Relaxed surfaces of Sb2Te3 (Pmma)

Miller indices refer to the conventional cell with roughly a = 12.2 Å, b = 4.3 Å, c = 12.8 Å. A slab's termination, or an adsorbate's site, needn't be the most stable one. Unless it was free, the lattice is the bulk crystal's, which may come from another functional.

A (001) slab (8 Sb and 12 Te atoms), relaxed in r2SCAN+rVV10:
20
Lattice="4.2048 0 0 0 12.2281 0 0 0 27.768" pbc="T T F"
Te 2.102 9.171 7.13
Sb 0 9.171 9.045
Te 0 0.006 9.356
Te 0 6.108 9.356
Sb 2.102 6.138 11.381
Sb 2.102 12.205 11.381
Te 2.102 3.057 11.571
Te 2.102 9.171 11.709
Sb 0 3.057 13.738
Te 0 0 13.884
Te 0 6.114 13.884
Sb 0 9.171 14.03
Te 2.102 3.057 16.059
Te 2.102 9.171 16.197
Sb 2.102 0.024 16.387
Sb 2.102 6.091 16.387
Te 0 6.12 18.412
Te 0 12.222 18.412
Sb 0 3.057 18.723
Te 2.102 3.057 20.638

A (101) slab (32 Sb and 48 Te atoms), relaxed in r2SCAN+rVV10:
80
Lattice="8.4097 0 0 0 17.8645 0 0 0 32.109" pbc="T T F"
Te 0 0.185 7.155
Te 2.092 3.856 7.718
Te 6.318 3.856 7.718
Te 0 7.516 8.379
Te 4.205 7.503 8.389
Sb 2.071 16.269 8.875
Sb 6.338 16.269 8.875
Sb 0 2.17 9.095
Sb 4.205 2.334 9.126
Te 2.095 11.261 9.192
Te 6.315 11.261 9.192
Sb 2.087 5.981 9.715
Sb 6.323 5.981 9.715
Te 0 14.681 10
Te 4.205 14.633 10.239
Sb 0 9.836 10.499
Sb 4.205 9.835 10.479
Te 2.112 0.505 10.801
Te 6.297 0.505 10.801
Te 4.205 4.084 11.407
Te 0 4.273 11.634
Te 2.117 7.914 12.325
Te 6.293 7.914 12.325
Sb 4.205 16.446 12.606
Sb 0 16.54 12.704
Te 0 11.706 12.936
Te 4.205 11.703 12.927
Sb 2.119 2.429 13.333
Sb 6.29 2.429 13.333
Sb 0 6.193 13.805
Sb 4.205 6.227 13.948
Te 2.087 15.066 13.968
Te 6.323 15.066 13.968
Sb 2.104 10.146 14.242
Sb 6.305 10.146 14.242
Te 0 0.9 14.694
Te 4.205 0.932 14.703
Te 2.093 4.586 15.359
Te 6.317 4.586 15.359
Te 4.205 8.297 16
Te 0 8.443 16.109
Te 2.112 12.154 16.75
Te 6.298 12.154 16.75
Te 0 15.808 17.406
Te 4.205 15.84 17.415
Sb 2.101 6.594 17.867
Sb 6.309 6.594 17.867
Te 2.118 1.674 18.141
Te 6.292 1.674 18.141
Sb 0 10.513 18.161
Sb 4.205 10.547 18.304
Sb 2.086 14.312 18.776
Sb 6.324 14.312 18.776
Te 0 5.037 19.182
Te 4.205 5.034 19.173
Sb 4.205 0.2 19.405
Sb 0 0.295 19.503
Te 2.088 8.826 19.784
Te 6.322 8.826 19.784
Te 4.205 12.467 20.475
Te 0 12.656 20.702
Te 2.092 16.235 21.308
Te 6.317 16.235 21.308
Sb 0 6.905 21.63
Sb 4.205 6.904 21.61
Te 0 2.107 21.871
Te 4.205 2.06 22.109
Sb 2.118 10.759 22.394
Sb 6.292 10.759 22.394
Te 2.11 5.479 22.917
Te 6.3 5.479 22.917
Sb 0 14.406 22.983
Sb 4.205 14.57 23.014
Sb 2.133 0.471 23.234
Sb 6.276 0.471 23.234
Te 0 9.237 23.721
Te 4.205 9.225 23.73
Te 2.113 12.884 24.391
Te 6.297 12.884 24.391
Te 4.205 16.555 24.954

A (201) slab (16 Sb and 24 Te atoms), relaxed in r2SCAN+rVV10 with the first 16 atoms held:
40
Lattice="4.2048 0 0 0 28.7746 0 0 0 27.3149" pbc="T T F"
Sb 0 3.049 11.616
Sb 2.102 23.905 11.928
Sb 2.102 9.54 11.975
Te 2.102 0.675 12.731
Te 2.102 15.182 12.675
Te 0 7.683 12.801
Te 0 22.084 12.829
Sb 0 13.219 13.596
Sb 0 27.345 13.719
Te 0 4.106 14.514
Te 0 18.48 14.486
Te 2.102 11.114 14.584
Te 2.102 25.382 14.64
Sb 2.102 2.25 15.34
Sb 2.102 16.659 15.387
Sb 0 8.74 15.699
Te 2.102 26.97 7.159
Sb 0 25.016 8.133
Te 0 1.547 8.922
Te 0 16.118 9.138
Te 2.102 22.935 9.195
Sb 2.102 28.431 9.649
Sb 2.102 14.351 9.893
Sb 0 20.581 10.373
Te 0 26.123 10.728
Te 2.102 4.792 10.784
Te 0 11.905 11.105
Te 2.102 18.798 11.113
Te 2.102 21.765 16.202
Te 0 28.659 16.21
Te 2.102 6.997 16.531
Te 0 14.44 16.587
Sb 0 19.982 16.942
Sb 2.102 26.213 17.422
Sb 2.102 12.132 17.665
Te 2.102 17.628 18.12
Te 0 24.446 18.177
Te 0 10.242 18.393
Sb 0 15.548 19.182
Te 2.102 13.594 20.156

A (011) slab (24 Sb and 36 Te atoms), relaxed in r2SCAN+rVV10 with the first 20 atoms held:
60
Lattice="12.2281 0 0 0 13.6855 0 0 0 25.2349" pbc="T T F"
Sb 9.171 7.822 11.141
Te 0.016 8.084 11.226
Te 6.098 8.084 11.226
Te 3.057 1.429 11.287
Te 9.171 1.555 11.327
Sb 0.026 1.731 11.384
Sb 6.088 1.731 11.384
Te 9.171 5.33 12.546
Sb 3.057 12.256 12.573
Te 0 12.394 12.617
Te 6.114 12.394 12.617
Te 3.057 5.772 12.689
Sb 9.171 12.531 12.662
Sb 6.14 9.371 13.851
Sb 12.202 9.371 13.851
Te 3.057 9.546 13.907
Te 9.171 9.672 13.948
Te 6.13 3.018 14.009
Te 12.213 3.018 14.009
Sb 3.057 3.28 14.093
Te 3.206 2.927 7.189
Te 9.315 3.008 7.301
Te 0.015 9.595 7.251
Sb 9.483 9.317 7.386
Sb 6.078 2.934 7.526
Sb 12.19 3.007 7.554
Te 5.078 8.202 7.654
Te 12.206 0.286 8.367
Te 6.09 0.254 8.453
Te 9.236 6.756 8.547
Sb 3.068 0.415 8.58
Sb 9.198 0.534 8.632
Te 2.785 7.129 8.696
Sb 5.883 10.269 9.509
Te 9.105 10.905 9.749
Sb 12.174 10.665 9.906
Te 2.971 10.978 9.945
Te 0.087 4.349 10.045
Te 6.253 4.319 10.006
Sb 3.187 4.606 10.073
Sb 9.301 6.496 15.162
Te 0.139 6.783 15.229
Te 6.201 6.753 15.19
Te 9.085 0.123 15.29
Sb 6.06 0.436 15.328
Te 2.991 0.197 15.485
Sb 11.997 0.832 15.726
Te 8.899 3.972 16.539
Sb 3.084 10.567 16.603
Te 3.122 4.346 16.688
Sb 9.182 10.687 16.655
Te 12.204 10.847 16.782
Te 6.092 10.815 16.868
Te 11.192 2.9 17.581
Sb 6.076 8.094 17.681
Sb 12.192 8.168 17.709
Sb 3.369 1.785 17.849
Te 3.201 8.093 17.934
Te 6.129 1.507 17.984
Te 9.32 8.175 18.046

A (112) slab (32 Sb and 48 Te atoms), relaxed in r2SCAN+rVV10 with the first 29 atoms held:
80
Lattice="12.9308 0 0 2.7346 15.2596 0 0 0 27.7948" pbc="T T F"
Te 3.575 2.379 11.489
Sb 14.957 12.097 11.589
Te 7.164 4.899 11.869
Te 10.724 6.914 11.929
Sb 5.626 14.618 11.975
Te 14.313 9.32 12.239
Sb 6.441 2.136 12.496
Te 4.942 11.731 12.541
Te 8.516 14.224 12.898
Te 9.356 1.456 13.255
Sb 7.857 11.052 13.301
Te 12.916 3.868 13.557
Sb 11.407 13.829 13.822
Te 3.575 6.274 13.868
Te 7.134 8.289 13.927
Sb 12.272 1.091 14.207
Te 10.724 10.808 14.307
Sb 2.891 3.582 14.553
Sb 10.04 7.533 14.637
Te 14.298 13.187 14.595
Te 2.207 0.307 14.883
Sb 13.59 10.024 14.983
Te 5.796 2.826 15.263
Te 9.356 4.841 15.322
Sb 4.258 12.546 15.368
Te 12.946 7.247 15.633
Sb 5.073 0.064 15.889
Te 3.575 9.659 15.935
Te 7.149 12.151 16.292
Te 9.735 12.488 7.214
Te 13.311 15.053 7.449
Sb 2.062 5.17 7.622
Te 1.477 2.443 7.687
Te 4.936 4.761 7.953
Sb 5.721 7.535 7.982
Sb 12.388 11.909 8.042
Sb 2.93 14.361 8.33
Te 8.417 7.052 8.437
Te 12.065 9.062 8.638
Sb 4.121 1.576 8.8
Te 2.761 11.556 8.886
Te 6.31 13.995 9.089
Sb 7.893 4.337 9.187
Te 7.137 1.2 9.399
Te 10.706 3.621 9.581
Sb 9.137 13.296 9.828
Sb 9.957 0.853 10.15
Te 1.286 5.934 10.228
Te 4.788 8.312 10.517
Te 8.412 10.471 10.575
Sb 13.48 3.188 10.795
Te 12.096 12.865 10.764
Te 12.865 0.017 11.039
Sb 4.241 5.632 11.2
Sb 11.355 9.608 11.253
Te 10.746 14.615 16.595
Sb 6.535 8.908 16.678
Te 11.562 1.759 16.799
Sb 10.25 11.74 17.137
Te 5.769 6.233 17.228
Te 2.237 4.111 17.254
Sb 13.771 14 17.442
Te 9.493 8.623 17.728
Sb 1.339 1.405 17.824
Sb 9.11 5.239 18.14
Te 12.96 11.124 18.086
Te 3.538 13.378 18.295
Sb 12.371 7.818 18.35
Te 4.479 0.558 18.696
Sb 2.98 10.178 18.693
Sb 6.616 13.042 18.953
Te 11.728 5.217 19.121
Te 8.641 2.677 19.362
Te 2.43 7.482 19.53
Te 5.858 9.771 19.781
Sb 5.238 6.99 19.869
Te 9.289 12.207 20.043
Te 10.595 0.77 20.096
Sb 8.909 9.47 20.369
Te 13.089 1.795 20.482

A (100) slab (8 Sb and 12 Te atoms), relaxed in r2SCAN+rVV10 with the first 10 atoms held:
20
Lattice="4.2048 0 0 0 13.0235 0 0 0 23.4772" pbc="T T F"
Te 0 0 10.197
Sb 2.102 2.497 10.171
Te 0 4.529 10.213
Te 0 8.495 10.181
Sb 2.102 10.526 10.223
Sb 0 0.144 13.254
Te 2.102 2.313 13.254
Te 2.102 6.28 13.254
Sb 0 8.22 13.254
Te 2.102 10.843 13.254
Te 2.102 2.214 7.317
Te 2.102 10.75 7.299
Sb 0 12.887 7.329
Sb 0 4.872 7.365
Te 2.102 6.806 7.413
Te 0 0.041 16.106
Sb 2.102 2.712 16.139
Te 0 4.628 16.051
Te 0 8.589 16.234
Sb 2.102 10.652 16.158

A (212) slab (32 Sb and 48 Te atoms), relaxed in r2SCAN+rVV10 with the first 30 atoms held:
80
Lattice="14.8408 0 0 4.7654 14.7522 0 0 0 26.3789" pbc="T T F"
Sb 12.322 8.07 10.933
Sb 6.207 1.398 11.291
Sb 13.671 1.384 11.317
Te 11.131 5.544 11.551
Te 9.803 13.125 11.66
Te 17.223 13.125 11.66
Te 3.71 5.954 11.769
Sb 8.633 10.099 12.03
Sb 16.011 10.113 12.003
Sb 2.519 3.427 12.387
Te 7.408 7.504 12.584
Te 14.854 7.495 12.599
Te 1.327 0.298 12.684
Te 8.748 0.415 12.747
Sb 4.902 12.184 13.122
Sb 12.322 12.439 13.257
Te 3.71 9.455 13.632
Te 11.131 9.572 13.694
Te 5.051 2.367 13.795
Te 12.445 2.375 13.78
Sb 9.939 6.443 13.992
Sb 8.59 14.523 14.349
Sb 16.054 14.509 14.376
Te 8.748 3.916 14.61
Te 7.42 11.497 14.719
Te 14.841 11.497 14.719
Te 16.168 4.326 14.828
Sb 6.251 8.472 15.088
Sb 13.628 8.486 15.062
Sb 14.977 1.8 15.446
Sb 12.119 1.156 7.246
Te 8.01 5.927 7.32
Te 16.033 13.276 7.466
Te 8.442 12.802 7.592
Te 2.472 5.734 7.67
Sb 14.773 9.691 8.199
Sb 1.331 3.314 8.362
Sb 8.392 3.315 8.401
Te 14.809 0.187 8.468
Te 13.468 7.254 8.479
Te 7.409 0.147 8.551
Te 6.359 7.429 8.9
Sb 10.689 12.12 9.082
Sb 18.339 12.395 9.1
Sb 4.741 5.118 9.303
Te 3.679 1.969 9.424
Te 11.039 2.238 9.622
Te 9.752 9.241 9.574
Te 17.222 9.253 9.55
Sb 7.212 13.956 9.892
Sb 14.494 14.234 10.036
Te 13.629 11.151 10.434
Te 14.804 4.029 10.747
Te 6.07 11.135 10.709
Te 7.42 3.972 10.909
Te 5.038 5.898 15.47
Te 12.495 5.841 15.632
Te 11.153 13.487 15.67
Te 18.435 13.472 15.945
Sb 17.57 10.388 16.342
Sb 10.012 10.666 16.486
Te 2.706 0.629 16.805
Te 10.077 0.617 16.829
Te 16.26 7.632 16.757
Te 8.779 7.901 16.955
Sb 7.717 4.752 17.076
Sb 13.726 12.228 17.279
Sb 6.534 12.502 17.297
Te 6.099 2.441 17.479
Te 5.049 9.723 17.828
Te 13.831 2.617 17.9
Te 12.49 9.683 17.911
Sb 4.066 6.555 17.978
Sb 11.127 6.556 18.016
Sb 12.526 0.179 18.18
Te 9.986 4.136 18.709
Te 8.782 11.82 18.787
Te 16.032 11.346 18.913
Te 4.448 3.943 19.059
Sb 15.18 8.714 19.133

A (212) slab (32 Sb and 48 Te atoms), relaxed in r2SCAN+rVV10 with the first 31 atoms held:
80
Lattice="14.8408 0 0 4.7654 14.7522 0 0 0 26.6772" pbc="T T F"
Te 15.896 8.798 11.176
Te 2.383 1.627 11.285
Te 9.803 1.627 11.285
Te 8.476 9.208 11.394
Sb 5.935 13.368 11.628
Sb 13.399 13.354 11.654
Sb 7.284 6.682 12.012
Te 4.778 10.75 12.224
Te 12.173 10.758 12.209
Te 6.093 3.552 12.309
Te 13.513 3.669 12.371
Sb 4.902 0.686 12.747
Sb 12.322 0.941 12.882
Te 8.476 12.71 13.257
Te 15.896 12.827 13.319
Te 2.37 5.63 13.404
Te 9.816 5.621 13.42
Sb 14.705 9.697 13.617
Sb 1.213 3.011 14
Sb 8.59 3.025 13.974
Te 13.513 7.171 14.235
Te 0 0 14.344
Te 7.42 0 14.344
Te 6.093 7.581 14.453
Sb 11.016 11.727 14.713
Sb 18.393 11.741 14.687
Sb 4.902 5.055 15.071
Te 9.79 9.131 15.267
Te 17.236 9.123 15.283
Te 3.71 1.925 15.368
Te 11.131 2.042 15.43
Te 8.468 1.312 7.181
Te 7.207 9.023 7.282
Sb 4.739 12.919 7.931
Sb 6.089 6.627 7.958
Te 4.829 3.339 8.124
Te 12.33 3.664 8.12
Sb 13.343 6.285 8.15
Te 3.441 10.508 8.249
Te 10.71 11.067 8.633
Sb 10.607 0.468 8.744
Sb 3.52 0.861 8.791
Sb 9.587 8.631 8.883
Te 8.473 5.319 8.985
Te 15.887 5.418 9.138
Te 14.531 12.483 9.161
Te 7.204 12.404 9.276
Sb 7.24 2.569 9.44
Sb 14.636 2.932 9.776
Te 18.403 14.386 10.14
Te 10.613 14.516 10.13
Te 4.751 7.302 10.384
Te 12.175 7.242 10.524
Sb 17.028 11.379 10.676
Sb 10.854 4.767 10.881
Sb 3.667 4.667 10.966
Sb 7.394 13.705 15.793
Sb 14.663 14.208 16.007
Te 6.062 11.101 16.276
Te 14.76 3.826 16.362
Te 7.474 3.853 16.433
Te 13.626 11.124 16.427
Sb 12.43 8.017 16.753
Sb 13.892 1.071 16.855
Sb 6.406 1.166 17.18
Te 11.016 5.617 17.308
Te 3.788 5.852 17.502
Te 17.247 12.982 17.496
Te 9.892 12.876 17.597
Sb 15.971 9.75 17.741
Sb 8.883 9.574 17.902
Sb 3.025 3.176 17.976
Te 8.608 6.764 18.146
Te 14.768 7.335 18.296
Te 8.835 0.449 18.447
Te 1.273 0.112 18.459
Sb 4.915 12.274 18.604
Sb 12.265 11.891 18.853
Te 5.19 2.232 19.492
Te 11.19 9.375 19.493

A (112) slab (32 Sb and 48 Te atoms), relaxed in r2SCAN+rVV10 with the first 30 atoms held:
80
Lattice="12.9308 0 0 2.7346 15.2596 0 0 0 27.5899" pbc="T T F"
Te 1.367 2.072 11.307
Sb 12.775 11.678 11.349
Te 4.942 4.451 11.595
Sb 3.394 14.169 11.695
Te 8.531 6.971 11.975
Te 12.091 8.986 12.034
Sb 4.258 1.431 12.08
Te 2.749 11.392 12.345
Sb 7.808 4.208 12.601
Te 6.309 13.804 12.647
Te 7.149 1.036 13.004
Te 10.724 3.528 13.361
Sb 9.225 13.124 13.406
Te 1.353 5.94 13.663
Sb 10.04 0.641 13.927
Te 4.942 8.346 13.973
Te 8.502 10.361 14.033
Sb 0.708 3.163 14.312
Te 12.091 12.88 14.412
Te 0 0 14.7
Sb 4.258 5.654 14.659
Sb 11.407 9.605 14.742
Te 3.575 2.379 14.989
Sb 14.957 12.097 15.089
Te 7.164 4.899 15.368
Te 10.724 6.914 15.428
Sb 5.626 14.618 15.474
Te 14.313 9.32 15.738
Sb 6.441 2.136 15.995
Te 4.942 11.731 16.04
Sb 12.628 4.888 7.335
Te 11.032 14.517 7.357
Te 12.111 2.148 7.53
Te 7.732 12.632 7.458
Sb 3.252 7.275 7.705
Te 2.654 4.5 7.797
Sb 7.071 10.114 8.042
Te 6.099 6.7 8.066
Sb 13.7 13.892 8.131
Te 9.714 9.153 8.505
Sb 1.784 1.182 8.587
Te 13.505 11.132 8.674
Sb 5.57 3.924 8.871
Te 4.121 13.693 8.925
Sb 9.035 6.565 9.193
Te 4.928 0.774 9.335
Te 8.475 3.199 9.566
Sb 7.692 0.065 9.981
Te 12.002 5.707 9.976
Te 2.621 8.015 10.343
Sb 11.201 2.809 10.515
Te 6.202 10.479 10.723
Te 9.781 12.49 10.695
Te 13.472 14.94 10.815
Sb 1.969 5.257 10.954
Sb 5.614 7.793 11.265
Te 8.555 14.22 16.542
Te 9.355 1.36 16.619
Sb 7.985 10.931 16.814
Te 12.977 3.862 16.92
Te 3.621 6.138 17.321
Te 7.094 8.289 17.317
Sb 11.555 13.628 17.487
Sb 12.306 1.112 17.728
Sb 2.951 3.347 17.731
Te 10.762 10.674 18.027
Sb 10.411 7.279 18.223
Te 14.304 13.164 18.189
Te 2.114 0.259 18.422
Sb 13.549 9.828 18.409
Te 5.817 2.742 18.733
Sb 4.35 12.316 18.8
Te 9.571 4.563 18.862
Te 13.047 7.138 19.14
Sb 8.223 15.143 19.219
Te 3.615 9.6 19.602
Sb 6.368 9.058 19.919
Te 7.047 11.801 19.862
Te 11.465 2.948 19.977
Te 10.814 14.608 20.08

A (213) slab (32 Sb and 48 Te atoms), relaxed in r2SCAN+rVV10 with the first 30 atoms held:
80
Lattice="14.8408 0 0 7.1481 16.6626 0 0 0 25.3594" pbc="T T F"
Sb 17.087 11.827 11.037
Sb 4.902 0.968 11.236
Te 15.896 9.23 11.181
Te 10.858 14.855 11.237
Te 6.093 3.866 11.332
Te 18.279 14.958 11.319
Sb 12.322 1.193 11.416
Te 13.513 3.969 11.415
Te 8.476 9.593 11.471
Sb 7.284 6.996 11.614
Sb 5.935 13.639 12.464
Sb 13.399 13.621 12.487
Te 4.778 10.956 12.57
Te 12.173 10.967 12.556
Te 0 0 12.68
Te 7.42 0 12.68
Te 9.816 5.695 12.804
Te 17.211 5.706 12.79
Sb 8.59 3.042 12.872
Sb 16.054 3.023 12.895
Sb 14.705 9.666 13.745
Te 13.513 7.069 13.889
Te 8.476 12.694 13.945
Sb 9.667 15.469 13.944
Te 3.71 1.704 14.04
Te 15.896 12.797 14.027
Te 11.131 1.808 14.123
Sb 17.087 15.695 14.124
Te 6.093 7.432 14.179
Sb 4.902 4.835 14.322
Te 16.832 15.367 7.24
Te 7.07 9.998 7.303
Te 4.744 4.198 7.413
Sb 6.004 7.389 7.604
Sb 13.323 6.63 7.9
Te 16.071 6.258 8.406
Te 8.465 6.201 8.481
Sb 19.045 14.322 8.549
Te 6.044 0.452 8.592
Sb 7.084 3.429 8.63
Te 13.496 0.529 8.699
Sb 14.428 3.976 8.709
Te 18.415 11.462 8.658
Sb 9.341 9.472 8.815
Te 9.892 12.249 9.254
Te 7.273 13.161 9.553
Sb 8.1 16.011 9.774
Sb 15.609 16 9.751
Te 14.525 13.183 9.912
Te 9.944 2.182 9.968
Te 4.769 7.857 10.1
Sb 3.601 5.123 10.153
Te 2.333 2.254 10.253
Sb 10.902 5.242 10.262
Te 12.379 7.719 10.261
Te 9.745 8.836 15.144
Sb 18.518 11.379 15.115
Te 19.646 14.355 15.137
Te 17.254 8.704 15.151
Sb 11.068 11.387 15.183
Te 7.491 3.519 15.496
Sb 13.872 0.645 15.565
Sb 6.423 0.778 15.649
Te 12.247 14.387 15.641
Te 14.668 3.457 15.838
Te 12.128 4.465 16.466
Sb 12.663 7.254 16.538
Sb 7.382 13.168 16.569
Sb 14.685 13.328 16.561
Te 8.501 16.06 16.728
Sb 2.996 2.417 16.83
Te 3.708 5.178 16.808
Te 13.502 10.498 16.842
Te 15.962 16.201 16.776
Te 5.948 10.48 16.93
Sb 16.052 9.337 17.615
Sb 8.533 9.469 17.59
Te 9.649 12.003 18.027
Te 15.006 6.844 18.094
Te 5.17 1.285 18.155

A (011) slab (24 Sb and 36 Te atoms), relaxed in r2SCAN+rVV10 with the first 26 atoms held:
60
Lattice="12.2281 0 0 0 13.6855 0 0 0 26.427" pbc="T T F"
Te 9.171 6.622 11.141
Te 0 0 11.213
Te 6.114 0 11.213
Sb 3.057 13.548 11.168
Sb 9.171 0.137 11.257
Te 3.057 7.064 11.284
Sb 6.14 10.663 12.446
Sb 12.202 10.663 12.446
Te 3.057 10.838 12.503
Te 9.171 10.964 12.544
Te 6.13 4.31 12.604
Te 12.213 4.31 12.604
Sb 3.057 4.572 12.689
Sb 9.171 7.822 13.738
Te 0.016 8.084 13.823
Te 6.098 8.084 13.823
Te 3.057 1.429 13.884
Te 9.171 1.555 13.924
Sb 0.026 1.731 13.981
Sb 6.088 1.731 13.981
Te 9.171 5.33 15.143
Sb 3.057 12.256 15.17
Te 0 12.394 15.214
Te 6.114 12.394 15.214
Te 3.057 5.772 15.286
Sb 9.171 12.531 15.259
Te 6.32 1.494 7.144
Sb 9.019 1.406 7.496
Te 9.693 6.962 7.589
Te 12.105 5.816 8.366
Te 2.953 12.423 8.483
Te 9.053 12.373 8.502
Te 6.118 5.613 8.583
Sb 6.107 12.292 8.616
Sb 0.124 12.196 8.658
Sb 3.321 5.714 8.841
Te 2.998 2.975 9.565
Sb 9.274 8.946 9.654
Te 0.103 9.582 9.709
Te 6.115 9.573 9.749
Sb 6.027 3.088 9.82
Sb 12.157 3.389 9.877
Te 9.074 2.916 9.979
Te 2.96 9.478 16.448
Sb 6.043 9.005 16.55
Sb 12.141 9.306 16.607
Te 0.001 2.821 16.678
Te 6.217 2.812 16.718
Sb 3.16 3.448 16.773
Te 9.112 9.419 16.862
Sb 9.435 6.679 17.586
Sb 12.221 0.102 17.811
Sb 6.238 0.198 17.769
Te 0.004 6.78 17.844
Te 2.939 0.021 17.925
Te 9.067 13.657 17.944
Te 5.991 6.578 18.061
Te 3.579 5.432 18.838
Sb 2.905 10.988 18.931
Te 0.206 10.899 19.283
